Cs4BiAsSb4 (Fmm2)

This crystal was built from Fr2AsP2 (Fmmm; itself a constructed crystal) by replacing 50% of the As by Bi in an ordered pattern, then replacing P by Sb, then replacing Fr by Cs.

r2SCAN: meta-GGA DFT (our DFT code), gave the structure
HSE06: hybrid DFT (our DFT code), relaxed for itself
PBEsol: plane-wave DFT (our DFT code), relaxed for itself
PET-MAD-S 1.6: machine-learned potential, relaxed for itself

Computing times, on virtual CPUs of a shared Intel Xeon server
Method | k-points | One run
r2SCAN (our DFT code) | 4×4×4 | 4.3 min on 2 CPUs
PBEsol (our DFT code) | 4×4×4 | 3.1 min on 2 CPUs
r2SCAN+SOC (our DFT code) | 4×4×4 | 4.9 min on 4 CPUs
r2SCAN-L (VASP) | 4×4×4 | not given
TPSSh (VASP) | 2×2×2 | not given
HSE06 (our DFT code) | 2×2×2 | 2.5 min on 2 CPUs
PET-MAD-S 1.6 | n/a | under 1 s on 1 CPU
One run is the wall time to compute the 10-atom cell from scratch, at fixed geometry with those k-points, plus any analysis of its bands, orbitals and charges, which differs between methods. Semilocal runs correct the energies, forces and stresses of HSE06 (our DFT code) for a coarse k-mesh, and a single run's time leaves them out.

Spin-orbit coupling is left out of the properties listed below, though the crystal holds Bi and Sb. The HSE06 k-mesh is coarse, which can put its gap about 0.05 eV off.

The crystal is orthorhombic (Fmm2). Its primitive cell in extended XYZ format, in Å:
10
Lattice="0 5.7011 8.4899 5.0582 0 8.4899 5.0582 5.7011 0" pbc="T T T"
Sb 7.498 5.701 7.144
Sb 2.78 5.701 9.915
Sb 2.618 5.701 7.144
Sb 7.337 5.701 9.915
Bi 5.058 5.701 5.629
As 5.058 5.701 11.137
Cs 2.529 2.851 4.236
Cs 7.587 8.552 12.726
Cs 5.058 2.788 8.526
Cs 5.058 8.614 8.526

Property | r2SCAN | HSE06 | PBEsol | PET-MAD-S 1.6
Band gap (eV) | 0.48 | 0.65 | 0.25 | n/a
Formation energy (eV/atom) | −0.508 | −0.421 | −0.354 | −0.519
Volume per atom (Å³) | 48.97 | 49.66 | 45.67 | 48.99
Bulk modulus (GPa) | n/a | n/a | 9 | 9
Harmonic-mean electron mass (m_e) | 1.631 | 1.442 | n/a | n/a
Harmonic-mean hole mass (m_e) | 0.49 | 0.48 | n/a | n/a
Shear modulus (GPa) | n/a | n/a | 4 | 5
Debye temperature from elasticity (K) | n/a | n/a | 80 | 92

In r2SCAN the gap is indirect; the valence edge is mainly Sb p.

At 0 K, r2SCAN finds no imaginary vibration at the zone centre.